Relaxed point defects in CdZnSeS (R3m)

Each is one defect in a periodic cell, named by the atoms that it adds and removes. Nearby atoms may have rearranged, and its site needn't be the most stable one. Unless it was free, the lattice is the bulk crystal's, which may come from another functional.

Zn in place of one Se atom (Cd12S12Se11Zn13, charge +2), relaxed in r2SCAN:
48
Lattice="-8.0905 2.3355 -6.7628 -2.0226 -8.1743 -6.7628 -10.1131 1.1678 6.7628" pbc="T T T"
S -10.064 -5.802 -10.99
Zn -10.143 -3.498 -10.285
Se -3.766 -7.06 -7.866
Se -6.069 -3.515 -7.855
Se -8.059 0.169 -7.869
Se -14.433 -3.481 -7.834
Se -10.183 -3.447 -7.837
Cd -8.154 -4.689 -6.822
Cd -12.325 -4.567 -6.803
Cd -4.068 -4.727 -6.75
Cd -16.698 -4.256 -6.723
Cd -10.141 -1.151 -6.655
Cd -6.063 -1.232 -6.697
Cd -14.068 -1.133 -6.728
S -4.086 -4.685 -4.2
S -16.189 -4.646 -4.212
S -12.161 -4.615 -4.243
S -8.117 -4.647 -4.249
S -18.22 -1.191 -4.23
S -14.124 -1.159 -4.18
S -6.104 -1.153 -4.176
S -10.087 -1.123 -4.159
S -12.075 2.372 -4.225
Zn -10.148 -5.717 -4.11
Zn -4.117 -2.371 -3.567
Zn -13.946 1.104 -3.557
Zn -10.057 1.223 -3.58
Zn -14.182 -5.822 -3.546
Zn -6.091 -5.827 -3.515
Zn -16.188 -2.336 -3.525
Zn -12.102 -2.289 -3.495
Zn -8.105 -2.328 -3.517
Zn -6.055 1.206 -3.496
Zn -16.148 2.451 -1.858
Se -8.177 -2.554 -1.058
Se -12.051 -2.461 -1.061
Se -3.993 -2.298 -1.116
Se -10.148 1.237 -1.109
Se -14.149 1.33 -1.071
Se -6.002 1.094 -1.047
Cd -8.139 -0.12 -0.254
Cd -11.59 -6.615 0.017
Cd -10.135 -3.96 -0.025
Cd -12.025 -0.124 0.035
Cd -3.847 0.045 0.006
S -12.214 0.012 2.528
S -8.105 0.094 2.584
Zn -10.322 -1.251 3.17

Zn in place of one Se atom (Cd12S12Se11Zn13, charge +4), loosely relaxed in r2SCAN:
48
Lattice="-8.0905 2.3355 -6.7628 -2.0226 -8.1743 -6.7628 -10.1131 1.1678 6.7628" pbc="T T T"
S -10.08 -5.807 -10.853
Zn -10.195 -3.459 -10.29
Se -10.083 -3.454 -7.87
Se -6.064 -3.485 -7.894
Se -14.269 -3.368 -7.905
Se -8.068 0.056 -7.875
Cd -8.087 -4.668 -6.793
Cd -12.197 -4.516 -6.833
Cd -14.005 -1.059 -6.695
Cd -4.111 -4.615 -6.648
Cd -6.074 -1.311 -6.588
Cd -10.245 -1.25 -6.617
Cd -15.809 -4.779 -6.523
Cd -8.422 2.231 -6.483
S -8.104 -4.653 -4.253
S -12.144 -4.606 -4.267
S -12.033 2.4 -4.256
Zn -10.134 -5.726 -4.179
S -4.089 -4.64 -4.161
S -18.235 -1.172 -4.165
S -14.116 -1.139 -4.193
S -16.173 -4.631 -4.125
S -10.086 -1.115 -4.146
S -6.107 -1.143 -4.13
Zn -13.886 1.14 -3.716
Zn -14.122 -5.805 -3.559
Zn -6.096 -5.827 -3.58
Zn -16.142 -2.278 -3.553
Zn -12.081 -2.291 -3.567
Zn -8.126 -2.342 -3.574
Zn -4.131 -2.345 -3.517
Zn -10.102 1.205 -3.481
Zn -6.045 1.175 -3.494
Zn -16.193 1.967 -2.116
Se -13.993 -5.715 -1.134
Se -8.077 -2.572 -1.132
Se -12.185 -2.394 -1.128
Se -3.938 -2.237 -1.099
Se -14.183 1.228 -1.145
Se -6.032 1.156 -1.075
Se -10.187 1.255 -1.053
Cd -8.128 -0.126 -0.381
Cd -12.053 -0.117 0.044
Cd -3.921 0.118 -0.032
Cd -10.159 -3.196 0.159
S -12.257 0.06 2.531
S -8.095 0.086 2.453
Zn -10.441 -1.235 3.139

Zn in place of one Se atom (Cd12S12Se11Zn13, charge -2), loosely relaxed in r2SCAN:
48
Lattice="-8.0905 2.3355 -6.7628 -2.0226 -8.1743 -6.7628 -10.1131 1.1678 6.7628" pbc="T T T"
S -10.098 -5.833 -10.754
Zn -10.11 -3.455 -10.247
Se -14.541 -3.602 -7.929
Se -6.052 -3.494 -7.87
Se -3.7 -7.111 -7.771
Se -10.223 -3.371 -7.814
Se -7.999 0.353 -7.776
Cd -8.175 -4.722 -7.012
Cd -12.376 -4.571 -6.905
Cd -9.986 -0.976 -6.796
Cd -16.687 -4.842 -6.533
Cd -19.516 -4.251 -6.41
S -8.004 -4.62 -4.497
S -12.18 -4.639 -4.385
S -14.162 -1.17 -4.313
S -10.107 -1.146 -4.259
S -12.109 2.328 -4.257
S -4.049 -4.679 -4.241
S -6.067 -1.173 -4.241
S -16.093 -4.7 -4.023
S -18.185 -1.085 -4.049
Zn -10.068 -5.809 -3.793
Zn -6.124 -5.822 -3.611
Zn -12.156 -2.354 -3.623
Zn -8.102 -2.39 -3.62
Zn -4.05 -2.349 -3.577
Zn -14.181 1.159 -3.618
Zn -14.066 -5.832 -3.454
Zn -16.152 -2.311 -3.544
Zn -6.026 1.14 -3.479
Zn -10.135 1.15 -3.521
Zn -9.861 -5.745 -1.525
Se -8.361 -2.625 -1.172
Se -12.142 -2.273 -1.181
Se -14.107 1.127 -1.176
Se -4.095 -2.365 -1.122
Se -10.075 1.188 -1.084
Se -6.017 1.001 -1.047
Cd -14.125 -3.55 -0.058
Cd -6.172 -3.571 -0.102
Cd -8.132 -0.269 -0.138
Cd -16.201 0.049 -0.057
Cd -12.127 0.004 0.03
Cd -3.823 0.013 -0.032
Cd -10.505 -3.873 0.186
S -8.085 -0.067 2.38
S -12.126 0.004 2.572
Zn -10.062 -1.104 3.301

Zn in place of one Se atom (Cd12S12Se11Zn13, charge -4), loosely relaxed in r2SCAN:
48
Lattice="-8.0905 2.3355 -6.7628 -2.0226 -8.1743 -6.7628 -10.1131 1.1678 6.7628" pbc="T T T"
S -10.09 -5.869 -10.809
Zn -10.108 -3.44 -10.257
Zn -17.026 -4.445 -8.202
Se -14.441 -3.636 -8.084
Se -10.281 -3.443 -7.802
Se -3.725 -7.157 -7.698
Se -8.015 0.249 -7.709
Cd -8.137 -4.706 -7.059
Cd -12.418 -4.659 -6.781
Cd -10.116 -1.01 -6.823
Cd -14.566 -1.451 -6.608
Cd -19.409 -4.365 -6.543
Cd -16.697 -3.493 -5.704
S -8.034 -4.673 -4.524
S -12.214 -4.65 -4.258
S -4.031 -4.652 -4.327
S -6.118 -1.347 -4.31
S -10.093 -1.158 -4.269
S -12.053 2.399 -4.316
S -13.894 -0.878 -4.182
S -16.233 -5.442 -4.144
S -18.392 -0.991 -4.135
Zn -16.126 -1.847 -3.868
Zn -6.034 -5.762 -3.728
Zn -8.09 -2.45 -3.685
Zn -4.048 -2.362 -3.519
Zn -12.11 -2.303 -3.484
Zn -10.109 1.171 -3.529
Zn -14.079 1.347 -3.525
Zn -14.136 -5.924 -3.379
Zn -10.042 -5.817 -3.427
Zn -6.149 0.906 -3.428
Se -16.167 -2.38 -1.383
Se -8.298 -2.537 -1.257
Cd -10.285 -4.436 -1.089
Se -4.286 -2.49 -1.072
Se -12.004 -2.382 -1.057
Se -10.239 1.129 -1.078
Se -14.199 1.408 -1.093
Se -6.142 0.956 -0.984
Cd -14.152 -3.518 -0.161
Cd -16.121 -0.074 -0.137
Cd -3.902 -0.082 -0.112
Cd -8.299 -0.252 -0.026
Cd -12.368 -0.056 0.095
S -8.144 -0.052 2.478
S -12.119 -0.055 2.655
Zn -10.147 -1.164 3.346

Zn in place of one Se atom (Cd12S12Se11Zn13, charge +1, atomic moments summing to 0.5 μB), relaxed in r2SCAN:
48
Lattice="-8.0905 2.3355 -6.7628 -2.0226 -8.1743 -6.7628 -10.1131 1.1678 6.7628" pbc="T T T"
S -10.076 -5.813 -10.987
Zn -10.123 -3.507 -10.277
Se -3.794 -7.056 -7.877
Se -14.412 -3.509 -7.843
Se -6.083 -3.521 -7.843
Se -10.191 -3.448 -7.823
Se -8.046 0.225 -7.827
Cd -8.165 -4.705 -6.815
Cd -4.055 -4.713 -6.763
Cd -12.311 -4.597 -6.786
Cd -16.722 -4.196 -6.779
Cd -6.067 -1.199 -6.74
Cd -10.081 -1.122 -6.696
S -16.203 -4.65 -4.247
S -12.137 -4.652 -4.228
S -8.119 -4.672 -4.244
S -4.077 -4.687 -4.206
S -18.224 -1.151 -4.156
S -14.14 -1.195 -4.207
S -6.101 -1.165 -4.198
S -10.095 -1.142 -4.182
S -12.078 2.35 -4.226
Zn -10.13 -5.797 -4.028
Zn -14.198 -5.824 -3.555
Zn -4.104 -2.359 -3.566
Zn -10.054 1.199 -3.566
Zn -6.08 -5.84 -3.526
Zn -16.216 -2.343 -3.516
Zn -12.114 -2.307 -3.497
Zn -8.105 -2.329 -3.519
Zn -13.955 1.062 -3.546
Zn -6.069 1.196 -3.517
Zn -16.1 2.632 -1.864
Se -8.214 -2.536 -1.069
Se -12.059 -2.418 -1.065
Se -4.007 -2.325 -1.113
Se -5.992 1.086 -1.064
Se -10.113 1.219 -1.103
Se -14.126 1.268 -1.091
Cd -8.111 -0.127 -0.183
Cd -11.567 -6.478 0.014
Cd -10.185 -3.955 0.019
Cd -6.029 -3.477 0.004
Cd -12.071 -0.079 0.016
Cd -3.851 0.023 0.001
S -12.2 0.009 2.536
S -8.094 0.014 2.519
Zn -10.298 -1.233 3.24

Zn in place of one Se atom (Cd12S12Se11Zn13, charge -1, atomic moments summing to 0.5 μB), relaxed in r2SCAN:
48
Lattice="-8.0905 2.3355 -6.7628 -2.0226 -8.1743 -6.7628 -10.1131 1.1678 6.7628" pbc="T T T"
S -10.094 -5.829 -10.817
Zn -10.138 -3.476 -10.228
Se -14.535 -3.559 -7.925
Se -6.065 -3.503 -7.876
Se -3.699 -7.095 -7.793
Se -10.241 -3.373 -7.805
Se -7.987 0.342 -7.798
Cd -8.195 -4.732 -7.019
Cd -12.387 -4.589 -6.904
Cd -9.98 -0.978 -6.783
Cd -16.6 -4.747 -6.525
Cd -19.546 -4.277 -6.498
S -8.019 -4.621 -4.504
S -12.199 -4.641 -4.383
S -14.145 -1.165 -4.262
S -4.06 -4.684 -4.233
S -6.078 -1.179 -4.23
S -10.106 -1.149 -4.246
S -12.113 2.336 -4.244
S -16.132 -4.705 -4.028
S -18.207 -1.113 -4.048
Zn -10.09 -5.822 -3.848
Zn -6.138 -5.816 -3.628
Zn -12.131 -2.366 -3.593
Zn -8.106 -2.395 -3.626
Zn -4.057 -2.352 -3.573
Zn -14.173 1.178 -3.592
Zn -14.082 -5.85 -3.485
Zn -16.151 -2.312 -3.541
Zn -6.062 1.127 -3.458
Zn -10.124 1.158 -3.532
Zn -9.812 -5.708 -1.59
Se -8.324 -2.639 -1.163
Se -12.106 -2.337 -1.133
Se -4.069 -2.349 -1.118
Se -14.142 1.186 -1.13
Se -10.093 1.179 -1.096
Se -6.025 0.989 -1.037
Cd -6.124 -3.538 -0.053
Cd -8.151 -0.266 -0.137
Cd -14.157 -3.546 -0.041
Cd -16.215 0.019 -0.038
Cd -12.14 -0.007 0.009
Cd -3.818 0.021 -0.018
Cd -10.382 -3.853 0.211
S -8.087 -0.079 2.383
S -12.136 -0.006 2.556
Zn -10.077 -1.107 3.27

One interstitial Zn atom (Cd23S23Se23Zn24, charge +2), relaxed in r2SCAN:
93
Lattice="0 2.3355 13.5257 12.1358 -2.3355 6.7628 10.1131 10.5099 0" pbc="T T T"
Cd 0.112 0.071 0.069
S 4.031 -0.001 2.523
S 6.056 3.499 2.532
S 8.075 6.998 2.558
S 12.111 7.004 2.559
S 10.102 10.508 2.559
Zn 4.03 2.334 3.194
Zn 8.074 2.353 3.186
Zn 6.048 5.813 3.217
Zn 10.096 5.818 3.209
Zn 12.139 9.343 3.203
Se 10.101 -1.181 5.612
Se 8.09 2.282 5.625
Se 12.149 2.295 5.629
Se 4.041 2.351 5.624
Se 6.077 5.804 5.641
Se 10.124 5.796 5.635
Se 14.175 5.844 5.636
Se 8.081 9.293 5.633
Se 12.125 9.33 5.63
Se 16.142 9.357 5.612
Cd 2.035 1.156 6.733
Cd 8.097 4.628 6.748
Cd 10.12 8.135 6.737
Cd 6.039 1.177 6.767
Cd 14.201 1.186 6.767
Cd 10.12 1.273 6.832
Cd 12.158 4.642 6.75
Cd 4.034 4.676 6.762
Cd 14.139 8.177 6.777
Cd 18.076 8.239 6.842
Cd 16.074 4.614 6.852
S 2.045 1.164 9.264
S 6.054 1.162 9.29
S 10.102 1.151 9.325
S 14.153 1.164 9.291
S 4.028 4.666 9.286
S 8.081 4.66 9.276
S 12.134 4.657 9.283
S 16.176 4.667 9.338
S 10.114 8.138 9.27
S 14.156 8.161 9.3
S 18.194 8.17 9.331
Zn 2.021 3.498 9.929
Zn 6.056 3.503 9.938
Zn 10.106 3.509 9.945
Zn 8.078 6.981 9.935
Zn 12.141 6.978 9.944
Zn 10.248 10.422 9.853
Zn 14.169 10.487 9.937
Zn 8.06 0.008 9.962
Zn 12.14 0.01 9.967
Zn 14.132 3.485 9.976
Zn 16.159 7.003 9.987
Zn 20.218 6.998 9.961
Se 8.034 0.018 12.398
Se 12.144 0.007 12.401
Se 2.044 3.531 12.369
Se 6.056 3.507 12.374
Se 10.117 3.492 12.376
Se 14.16 3.521 12.4
Se 8.086 6.964 12.371
Se 12.094 7.017 12.383
Se 16.157 7.008 12.412
Se 10.093 10.514 12.375
Se 14.092 10.537 12.38
Cd 20.195 9.33 13.363
Cd 12.14 2.349 13.503
Cd 4.049 2.352 13.528
Cd 8.081 2.364 13.498
Cd 6.063 5.82 13.537
Cd 10.105 5.809 13.532
Cd 18.171 5.806 13.5
Cd 14.12 5.852 13.523
Cd 16.113 9.352 13.497
Cd 8.078 9.199 13.597
Cd 12.21 9.278 13.594
S 8.06 2.356 16.031
S 12.142 2.353 16.035
S 18.176 5.8 16.034
S 16.124 9.347 16.033
S 20.213 9.333 16.039
S 10.097 5.836 16.057
S 14.132 5.834 16.056
Zn 10.102 1.321 16.613
Zn 18.038 8.086 16.615
Zn 6.042 1.179 16.699
Zn 12.112 4.686 16.715
Zn 16.142 4.653 16.706
Zn 14.126 8.147 16.724
Zn 20.204 9.334 18.402
Se 18.189 8.172 19.138
Se 16.213 4.7 19.15

One Zn vacancy (Cd23S23Se23Zn22, charge -2), relaxed in r2SCAN:
91
Lattice="0 2.3355 13.5257 12.1358 -2.3355 6.7628 10.1131 10.5099 0" pbc="T T T"
S 4.035 -0.009 2.527
S 6.068 3.522 2.532
S 8.099 7.005 2.512
S 10.122 10.484 2.511
Zn 4.064 2.322 3.191
Zn 8.078 2.349 3.194
Zn 10.113 5.831 3.181
Zn 6.086 5.854 3.201
Zn 12.13 9.317 3.216
Se 4.061 2.333 5.622
Se 8.108 2.335 5.638
Se 12.138 2.341 5.637
Se 10.121 5.847 5.613
Se 6.095 5.851 5.648
Se 16.188 9.329 5.649
Se 10.148 -1.172 5.654
Se 14.161 5.851 5.652
Se 8.133 9.352 5.656
Se 12.13 9.352 5.655
Cd 10.128 1.15 6.771
Cd 14.153 1.149 6.768
Cd 2.057 1.17 6.844
Cd 6.076 1.166 6.762
Cd 4.077 4.661 6.781
Cd 8.12 4.673 6.776
Cd 12.126 4.681 6.777
Cd 16.191 4.683 6.785
Cd 10.13 8.159 6.843
Cd 14.147 8.189 6.803
Cd 18.232 8.154 6.754
S 10.152 1.133 9.304
S 14.175 1.141 9.304
S 6.134 1.151 9.292
S 2.197 1.261 9.297
S 8.103 4.598 9.304
S 12.167 4.586 9.307
S 4.107 4.717 9.31
S 16.183 4.667 9.319
S 10.127 7.966 9.294
S 14.153 8.164 9.33
S 18.213 8.158 9.301
Zn 8.121 -0.015 9.964
Zn 12.161 -0.048 9.99
Zn 2.103 3.471 9.954
Zn 6.089 3.472 9.961
Zn 10.13 3.459 9.972
Zn 14.176 3.465 9.982
Zn 8.165 6.948 9.955
Zn 12.078 6.94 9.96
Zn 16.163 7.02 9.976
Zn 20.241 6.994 9.98
Zn 14.169 10.572 9.953
Se 10.122 10.502 12.118
Se 8.108 -0.017 12.395
Se 12.152 -0.039 12.427
Se 1.995 3.497 12.413
Se 6.068 3.496 12.409
Se 10.13 3.489 12.416
Se 14.169 3.49 12.43
Se 8.092 7.028 12.411
Se 12.174 7.023 12.417
Se 16.213 6.995 12.422
Se 14.159 10.468 12.41
Cd 4.024 2.306 13.504
Cd 8.094 2.316 13.532
Cd 6.088 5.846 13.519
Cd 14.171 5.841 13.545
Cd 10.129 5.853 13.499
Cd 16.192 9.344 13.542
Cd 8.251 9.426 13.479
Cd 11.996 9.424 13.471
Cd 10.117 12.661 13.48
Cd 12.144 2.298 13.561
Cd 18.253 5.851 13.571
Cd 20.228 9.34 13.617
S 10.115 5.826 16.046
S 12.119 9.334 16.032
S 12.142 2.315 16.086
S 8.042 2.38 16.065
S 14.161 5.835 16.078
S 18.236 5.858 16.096
S 16.118 9.351 16.072
S 20.062 9.443 16.068
Zn 10.046 1.138 16.724
Zn 6.051 1.165 16.731
Zn 12.134 4.63 16.714
Zn 16.232 4.704 16.726
Zn 14.125 8.176 16.726
Zn 18.197 8.259 16.726
Se 16.181 4.676 19.179
Se 18.223 8.141 19.185
